Relaxed point defects in TiGeSi (C2/c)

Each is one defect in a periodic cell, named by the atoms that it adds and removes. Nearby atoms may have rearranged, and its site needn't be the most stable one. Unless it was free, the lattice is the bulk crystal's, which may come from another functional.

One interstitial Be atom (BeGe24Si24Ti24), relaxed in r2SCAN with the lattice free:
73
Lattice="2.4706 8.478 4.3136 2.4962 -8.4854 4.3132 14.7976 -0.0224 -0.0265" pbc="T T T"
Ge 9.224 -1.774 1.039
Ge 14.212 -1.772 1.048
Si 6.794 -0.317 1.045
Ti 9.29 1.032 1.032
Ti 14.168 1.023 1.014
Ge 4.335 -1.753 1.055
Si 1.862 -0.31 1.058
Ti 4.322 1.042 1.057
Si 11.633 -0.527 1.216
Ti 5.574 -5.291 3.214
Ti 10.479 -5.266 3.192
Ti 15.438 -5.319 3.199
Si 3.114 -3.927 3.21
Si 8.023 -3.942 3.212
Si 12.97 -3.913 3.204
Ge 5.577 -2.501 3.207
Ge 10.472 -2.507 3.205
Ge 15.451 -2.509 3.196
Ti 3.1 -1.056 3.201
Ti 8.034 -1.05 3.203
Ti 12.992 -1.076 3.232
Si 5.603 0.34 3.174
Si 10.47 0.329 3.236
Si 15.433 0.316 3.203
Ge 3.102 1.733 3.239
Ge 8.043 1.749 3.193
Ge 12.917 1.674 3.164
Ti 5.566 3.184 3.211
Ti 10.475 3.2 3.223
Ti 15.437 3.187 3.182
Si 3.103 4.538 3.217
Si 8.018 4.547 3.213
Si 12.962 4.582 3.195
Ge 5.57 5.98 3.219
Ge 10.469 5.99 3.19
Ge 15.437 5.964 3.204
Be 14.27 -7.473 4.062
Ge 14.087 2.537 5.239
Si 16.7 -4.566 5.349
Si 4.465 -0.389 5.255
Ge 4.368 -6.008 5.385
Ge 9.286 -6.006 5.359
Ge 14.231 -5.817 5.443
Si 6.817 -4.57 5.375
Si 11.724 -4.545 5.367
Ti 4.356 -3.215 5.37
Ti 9.277 -3.212 5.369
Ti 14.212 -3.169 5.354
Ge 6.846 -1.791 5.359
Ge 11.719 -1.756 5.354
Ge 16.69 -1.765 5.353
Si 9.268 -0.325 5.371
Si 14.21 -0.323 5.372
Ti 6.825 1.034 5.353
Ti 11.732 1.034 5.367
Ti 16.677 1.027 5.4
Ge 4.354 2.488 5.381
Ge 9.26 2.475 5.372
Si 6.806 3.923 5.365
Si 11.706 3.94 5.355
Si 16.669 3.9 5.354
Ti 4.336 5.279 5.376
Ti 9.264 5.278 5.361
Ti 14.194 5.276 5.359
Si 18.235 0.139 7.286
Ge 15.161 1.897 7.349
Ti 5.627 -1.081 7.52
Ti 10.518 -1.056 7.52
Ti 15.462 -1.039 7.523
Si 8.057 0.295 7.524
Si 12.956 0.281 7.517
Ge 10.505 1.746 7.522
Ge 5.626 1.764 7.527
